Relaxed crystal structures

BaCrO4 (Pnma), relaxed in r2SCAN+U:
{"group": "Pnma", "cell": {"a": 9.099, "b": 5.537, "c": 7.337}, "sites": [["Ba", "4c", 0.1834, 0.25, 0.1556], ["Cr", "4c", 0.0582, 0.25, 0.6936], ["O", "4c", 0.891, 0.25, 0.6137], ["O", "4c", 0.1828, 0.25, 0.5335], ["O", "8d", 0.0816, 0.0092, 0.822]]}

Ba6Cr5Ge5O24 (I41/a), relaxed in r2SCAN+U:
{"group": "I4_1/a", "origin": 2, "cell": {"a": 12.93, "c": 12.936}, "sites": [["Ba", "16f", 0.1248, -0.0002, 0.7502], ["Ba", "8e", 0, 0.25, 0.3751], ["Cr", "8c", 0, 0, 0], ["Cr", "8d", 0, 0, 0.5], ["Cr", "4a", 0, 0.25, 0.125], ["Ge", "4b", 0, 0.25, 0.625], ["Ge", "16f", 0.1252, -0.0001, 0.2501], ["O", "16f", 0.0424, 0.0409, 0.3525], ["O", "16f", 0.0425, 0.9592, 0.1477], ["O", "16f", 0.2079, 0.1022, 0.2089], ["O", "16f", 0.208, 0.8975, 0.2911], ["O", "16f", 0.959, 0.1476, 0.5423], ["O", "16f", 0.8965, 0.2113, 0.2085]]}

Ba12Cr9Sb3O34 (R3), relaxed in r2SCAN+U:
{"group": "R3", "cell": {"a": 9.978, "c": 29.148}, "sites": [["Ba", "3a", 0, 0, 0.1685], ["Ba", "3a", 0, 0, 0.5], ["Ba", "3a", 0, 0, 0.8258], ["Ba", "9b", 0.3507, 0.0116, 0.0013], ["Ba", "9b", 0.663, 0.0092, 0.0948], ["Ba", "9b", 0.6645, 0.0033, 0.902], ["Cr", "3a", 0, 0, 0.0594], ["Cr", "3a", 0, 0, 0.9379], ["Cr", "3a", 0, 0, 0.7139], ["Cr", "9b", 0.3353, 0.0035, 0.1224], ["Cr", "9b", 0.3327, -0.0003, 0.2091], ["Sb", "3a", 0, 0, 0.2852], ["Sb", "3a", 0, 0, 0.3817], ["Sb", "3a", 0, 0, 0.6201], ["O", "3a", 0, 0, -0.0012], ["O", "9b", 0.1657, 0.0005, 0.0798], ["O", "9b", 0.1666, 1.0001, 0.9186], ["O", "9b", 0.1642, -0.0012, 0.25], ["O", "9b", 0.1657, 0.0003, 0.4161], ["O", "9b", 0.1648, 0.0004, 0.5824], ["O", "9b", 0.1676, -0.0002, 0.7499], ["O", "9b", 0.4834, 0.0013, 0.1662], ["O", "9b", 0.3322, 0.1513, 0.1663], ["O", "9b", 0.1819, 0.8509, 0.1662], ["O", "9b", 0.852, 0.0046, 0.3333], ["O", "9b", 0.8457, -0.0031, 0.6652]]}

Ba6Cr5SiO16 (R3), relaxed in r2SCAN+U:
{"group": "R3", "cell": {"a": 9.894, "c": 28.746}, "sites": [["Ba", "3a", 0, 0, 0.1667], ["Ba", "3a", 0, 0, 0.504], ["Ba", "3a", 0, 0, 0.8242], ["Ba", "9b", 0.3594, 0.025, -0.0017], ["Ba", "9b", 0.6641, 0.0124, 0.094], ["Ba", "9b", 0.6673, 0.015, 0.9028], ["Cr", "3a", 0, 0, 0.0578], ["Cr", "3a", 0, 0, 0.9357], ["Cr", "3a", 0, 0, 0.71], ["Cr", "3a", 0, 0, 0.6199], ["Cr", "9b", 0.3325, 0.0002, 0.1207], ["Cr", "9b", 0.3294, -0.0032, 0.2093], ["Si", "3a", 0, 0, 0.275], ["Si", "3a", 0, 0, 0.3905], ["O", "3a", 0, 0, -0.0031], ["O", "3a", 0, 0, 0.3325], ["O", "9b", 0.1643, -0.0046, 0.078], ["O", "9b", 0.1657, 0.9947, 0.9175], ["O", "9b", 0.1555, 0.0006, 0.256], ["O", "9b", 0.1574, 0.0025, 0.4083], ["O", "9b", 0.1703, 0.0021, 0.5814], ["O", "9b", 0.17, 0.0009, 0.7488], ["O", "9b", 0.4803, -0.0013, 0.1652], ["O", "9b", 0.3275, 0.1485, 0.1644], ["O", "9b", 0.1775, 0.8474, 0.1652], ["O", "9b", 0.8417, -0.0006, 0.665]]}

Ba6Cr5SiO16 (Imm2), relaxed in r2SCAN+U:
{"group": "Imm2", "cell": {"a": 5.763, "b": 29.074, "c": 10.01}, "sites": [["Ba", "2a", 0, 0, 0.3333], ["Ba", "2b", 0, 0.5, 0.3245], ["Ba", "4d", 0, 0.1021, 0.6758], ["Ba", "4d", 0, 0.3968, 0.6817], ["Ba", "4d", 0, 0.1823, 0.0189], ["Ba", "4d", 0, 0.3183, 0.0147], ["Ba", "4d", 0, 0.2474, 0.6845], ["Cr", "4d", 0, 0.0595, 0.0112], ["Cr", "4d", 0, 0.1215, 0.346], ["Cr", "4d", 0, 0.2079, 0.3505], ["Cr", "4d", 0, 0.2938, 0.3492], ["Cr", "4d", 0, 0.38, 0.3422], ["Si", "4d", 0, 0.4425, 0.0085], ["O", "2a", 0, 0, 0.0652], ["O", "2b", 0, 0.5, 0.0227], ["O", "4d", 0, 0.0821, 0.1746], ["O", "8e", 0.2518, 0.071, 0.9186], ["O", "4d", 0, 0.4239, 0.1618], ["O", "8e", 0.2356, 0.4284, 0.9282], ["O", "4d", 0, 0.1617, 0.4989], ["O", "8e", 0.2271, 0.1627, 0.2756], ["O", "4d", 0, 0.3407, 0.4951], ["O", "8e", 0.2266, 0.3387, 0.2716], ["O", "4d", 0, 0.2505, 0.197], ["O", "8e", 0.2296, 0.2509, 0.4273]]}

Ba9Cr8Si4O30 (R32), relaxed in r2SCAN+U:
{"group": "R32", "cell": {"a": 9.836, "c": 28.411}, "sites": [["Ba", "3b", 0, 0, 0.5], ["Ba", "6c", 0, 0, 0.1685], ["Ba", "18f", 0.6651, 0.0002, 0.095], ["Cr", "6c", 0, 0, 0.0604], ["Cr", "18f", 0.3346, -0.0015, 0.1211], ["Si", "6c", 0, 0, 0.2758], ["Si", "6c", 0, 0, 0.3912], ["O", "3a", 0, 0, 0], ["O", "6c", 0, 0, 0.3334], ["O", "18f", 0.1643, -0.0007, 0.0836], ["O", "18f", 0.1536, -0.0015, 0.254], ["O", "18f", 0.154, -0.0009, 0.4126], ["O", "9e", 0.4815, 0, 0.5], ["O", "18f", 0.3311, 0.1507, 0.4999]]}

Ba12Cr10O25(BO3)2 (R3), relaxed in r2SCAN+U:
{"group": "R3", "cell": {"a": 9.809, "c": 28.933}, "sites": [["Ba", "3a", 0, 0, 0.1667], ["Ba", "3a", 0, 0, 0.5106], ["Ba", "3a", 0, 0, 0.8274], ["Ba", "9b", 0.3604, 0.0188, 0.0019], ["Ba", "9b", 0.6609, 0.0079, 0.0967], ["Ba", "9b", 0.6646, 0.0101, 0.9072], ["Cr", "3a", 0, 0, 0.0602], ["Cr", "3a", 0, 0, 0.9391], ["Cr", "3a", 0, 0, 0.7137], ["Cr", "3a", 0, 0, 0.6241], ["Cr", "9b", 0.3326, -0.0022, 0.1244], ["Cr", "9b", 0.3277, 0.9972, 0.2126], ["B", "3a", 0, 0, 0.2612], ["B", "3a", 0, 0, 0.4119], ["O", "3a", 0, 0, -0.0001], ["O", "9b", 0.1635, 0.9911, 0.0806], ["O", "9b", 0.165, 0.9904, 0.9212], ["O", "9b", 0.1428, 0.0018, 0.2585], ["O", "9b", 0.1433, 0.0022, 0.4135], ["O", "9b", 0.1742, 0.005, 0.586], ["O", "9b", 0.1736, 0.0044, 0.7519], ["O", "9b", 0.4804, 0.9988, 0.1696], ["O", "9b", 0.3271, 0.1482, 0.1671], ["O", "9b", 0.1765, 0.8461, 0.1689], ["O", "9b", 0.839, -0.0037, 0.6689]]}

Ba6Cr5SiO16 (R3), relaxed in r2SCAN:
{"group": "R3", "cell": {"a": 9.884, "c": 28.674}, "sites": [["Ba", "3a", 0, 0, 0.1667], ["Ba", "3a", 0, 0, 0.504], ["Ba", "3a", 0, 0, 0.8243], ["Ba", "9b", 0.3589, 0.0248, -0.0016], ["Ba", "9b", 0.6639, 0.0119, 0.0938], ["Ba", "9b", 0.667, 0.0145, 0.9031], ["Cr", "3a", 0, 0, 0.0579], ["Cr", "3a", 0, 0, 0.9357], ["Cr", "3a", 0, 0, 0.7099], ["Cr", "3a", 0, 0, 0.62], ["Cr", "9b", 0.3326, 0.001, 0.1209], ["Cr", "9b", 0.33, -0.0033, 0.2091], ["Si", "3a", 0, 0, 0.2749], ["Si", "3a", 0, 0, 0.3907], ["O", "3a", 0, 0, -0.003], ["O", "3a", 0, 0, 0.3326], ["O", "9b", 0.1645, -0.0044, 0.0783], ["O", "9b", 0.1659, 0.995, 0.9173], ["O", "9b", 0.1558, 0.0008, 0.256], ["O", "9b", 0.1576, 0.0025, 0.4084], ["O", "9b", 0.1702, 0.0019, 0.5814], ["O", "9b", 0.1699, 0.0007, 0.7488], ["O", "9b", 0.4806, -0.0012, 0.1652], ["O", "9b", 0.3278, 0.1488, 0.1645], ["O", "9b", 0.1778, 0.8475, 0.1653], ["O", "9b", 0.8417, -0.0004, 0.665]]}

Ba6Cr5SiO16 (R3), relaxed in HSE06:
{"group": "R3", "cell": {"a": 9.881, "c": 28.694}, "sites": [["Ba", "3a", 0, 0, 0.1667], ["Ba", "3a", 0, 0, 0.504], ["Ba", "3a", 0, 0, 0.8236], ["Ba", "9b", 0.362, 0.0269, -0.0019], ["Ba", "9b", 0.6637, 0.0125, 0.0944], ["Ba", "9b", 0.6671, 0.0154, 0.902], ["Cr", "3a", 0, 0, 0.0575], ["Cr", "3a", 0, 0, 0.9357], ["Cr", "3a", 0, 0, 0.7097], ["Cr", "3a", 0, 0, 0.6196], ["Cr", "9b", 0.3325, 0.0007, 0.1205], ["Cr", "9b", 0.3298, -0.0032, 0.2089], ["Si", "3a", 0, 0, 0.2747], ["Si", "3a", 0, 0, 0.3903], ["O", "3a", 0, 0, -0.0032], ["O", "3a", 0, 0, 0.3323], ["O", "9b", 0.1634, -0.0043, 0.0777], ["O", "9b", 0.1647, 0.995, 0.9173], ["O", "9b", 0.1555, 0.0005, 0.2557], ["O", "9b", 0.1575, 0.0025, 0.4081], ["O", "9b", 0.1703, 0.002, 0.5809], ["O", "9b", 0.1699, 0.0006, 0.7487], ["O", "9b", 0.4799, -0.0012, 0.1649], ["O", "9b", 0.3275, 0.148, 0.1643], ["O", "9b", 0.1783, 0.8483, 0.165], ["O", "9b", 0.8429, -0.0006, 0.6647]]}

Ba6Cr5SiO16 (R32), relaxed in r2SCAN+U:
{"group": "R32", "cell": {"a": 9.88, "c": 28.838}, "sites": [["Ba", "3b", 0, 0, 0.5], ["Ba", "6c", 0, 0, 0.1599], ["Ba", "9d", 0.3075, 0, 0], ["Ba", "18f", 0.9978, 0.6796, 0.0958], ["Cr", "6c", 0, 0, 0.045], ["Cr", "6c", 0, 0, 0.3897], ["Cr", "18f", 0.6664, 0.6667, 0.1224], ["Si", "6c", 0, 0, 0.2706], ["O", "6c", 0, 0, 0.3275], ["O", "18f", 0.155, -0.0033, 0.2533], ["O", "18f", 0.1625, -0.0052, 0.4116], ["O", "18f", 0.1707, 0.001, 0.0834], ["O", "9d", 0.8419, 0, 0], ["O", "9e", 0.482, 0, 0.5], ["O", "18f", 0.3293, 0.1503, 0.4992]]}

Ba6Cr5SiO16 (Pmn21), relaxed in r2SCAN+U:
{"group": "Pmn2_1", "cell": {"a": 5.7, "b": 9.846, "c": 14.113}, "sites": [["Ba", "2a", 0, 0.7696, 0.25], ["Ba", "2a", 0, 0.7777, 0.7489], ["Ba", "2a", 0, 0.069, 0.0829], ["Ba", "2a", 0, 0.0662, 0.4194], ["Ba", "2a", 0, 0.3993, 0.5943], ["Ba", "2a", 0, 0.3968, 0.9067], ["Cr", "2a", 0, 0.7576, -0.0019], ["Cr", "2a", 0, 0.7562, 0.5031], ["Cr", "2a", 0, 0.0863, 0.6586], ["Cr", "2a", 0, 0.0856, 0.843], ["Cr", "2a", 0, 0.4188, 0.3668], ["Si", "2a", 0, 0.423, 0.1267], ["O", "2a", 0, 0.4595, 0.2408], ["O", "2a", 0, 0.5701, 0.074], ["O", "4b", 0.2364, 0.3395, 0.0991], ["O", "2a", 0, 0.5782, 0.4224], ["O", "4b", 0.2498, 0.3317, 0.4026], ["O", "2a", 0, 0.9141, 0.5829], ["O", "4b", 0.2518, 0.1759, 0.5781], ["O", "2a", 0, 0.9165, 0.9196], ["O", "4b", 0.2519, 0.1753, 0.9242], ["O", "2a", 0, 0.2474, 0.7505], ["O", "4b", 0.2286, 0.0088, 0.7508]]}

Ba12Cr10O25(BO3)2 (C2), relaxed in r2SCAN+U:
{"group": "C2", "cell": {"a": 16.918, "b": 9.828, "c": 10.986, "beta": 120.58}, "sites": [["Ba", "2b", 0, 0.5, 0.5], ["Ba", "4c", 0.1624, 0.0006, 0.4893], ["Ba", "2a", 0, 0.3219, 0], ["Ba", "4c", 0.1711, 0.857, -0.005], ["Ba", "4c", 0.4298, 0.6605, 0.2841], ["Ba", "4c", 0.7563, 0.6718, 0.2814], ["Ba", "4c", 0.1016, 0.6711, 0.2921], ["Cr", "4c", 0.049, 0.0147, 0.145], ["Cr", "4c", 0.3873, 0.0024, 0.1568], ["Cr", "4c", 0.4539, 0.3349, 0.3644], ["Cr", "4c", 0.1254, 0.3393, 0.3689], ["Cr", "4c", 0.7868, 0.3302, 0.36], ["B", "4c", 0.2661, 0.0014, 0.8006], ["O", "4c", 0.3206, -0.0152, 0.9736], ["O", "4c", 0.2535, 0.1477, 0.7689], ["O", "4c", 0.3247, 0.933, 0.7565], ["O", "4c", 0.1787, 0.9283, 0.7554], ["O", "4c", 0.4051, 0.1702, 0.2253], ["O", "4c", 0.498, 0.9285, 0.2339], ["O", "4c", 0.3321, 0.915, 0.2344], ["O", "4c", 0.0844, 0.1776, 0.2467], ["O", "4c", 0.161, 0.9061, 0.2336], ["O", "4c", 0.9967, 0.9128, 0.24], ["O", "4c", 0.0782, 0.0766, -0.0017], ["O", "2b", 0, 0.984, 0.5], ["O", "4c", 0.7429, 0.759, 0.5021], ["O", "4c", 0.5741, 0.2552, 0.497], ["O", "4c", 0.5898, 0.7621, 0.4985], ["O", "4c", 0.3296, 0.9863, 0.4896]]}

Ba12Cr10O25(BO3)2 (P-6), relaxed in r2SCAN+U:
{"group": "P-6", "cell": {"a": 9.812, "c": 9.621}, "sites": [["Ba", "3j", 0.361, 0.0188, 0], ["Ba", "6l", 0.6636, 0.0137, 0.2838], ["Ba", "1b", 0, 0, 0.5], ["Ba", "1d", "1/3", "2/3", 0.5], ["Ba", "1f", "2/3", "1/3", 0.5], ["Cr", "2g", 0, 0, 0.1811], ["Cr", "2i", "2/3", "1/3", 0.1367], ["Cr", "6l", 0.3319, 0.9944, 0.3673], ["B", "2h", "1/3", "2/3", 0.218], ["O", "1a", 0, 0, 0], ["O", "6l", 0.1632, 0.9902, 0.2402], ["O", "6l", 0.4762, 0.6686, 0.2263], ["O", "6l", 0.8405, 0.3369, 0.2512], ["O", "3j", 0.5062, 0.3301, 0], ["O", "3k", 0.4806, 0.9914, 0.5], ["O", "3k", 0.3265, 0.141, 0.5], ["O", "3k", 0.1774, 0.8395, 0.5]]}

Ba12Cr10O25(BO3)2 (P-6m2), relaxed in r2SCAN+U:
{"group": "P-6m2", "cell": {"a": 5.665, "c": 28.827}, "sites": [["Ba", "1c", "1/3", "2/3", 0], ["Ba", "2i", "2/3", "1/3", 0.0928], ["Ba", "2g", 0, 0, 0.1706], ["Ba", "2i", "2/3", "1/3", 0.2368], ["Ba", "2h", "1/3", "2/3", 0.3321], ["Ba", "2g", 0, 0, 0.4297], ["Ba", "1f", "2/3", "1/3", 0.5], ["Cr", "2h", "1/3", "2/3", 0.12], ["Cr", "2h", "1/3", "2/3", 0.209], ["Cr", "2h", "1/3", "2/3", 0.4553], ["Cr", "2g", 0, 0, 0.2795], ["Cr", "2i", "2/3", "1/3", 0.3866], ["B", "2g", 0, 0, 0.0714], ["O", "6n", 0.1429, 0.8571, 0.0735], ["O", "6n", 0.4837, 0.5163, 0.1611], ["O", "6n", 0.1669, 0.8331, 0.2484], ["O", "2g", 0, 0, 0.3394], ["O", "2i", "2/3", "1/3", 0.3276], ["O", "6n", 0.5006, 0.4994, 0.4128], ["O", "3k", 0.1835, 0.8165, 0.5]]}
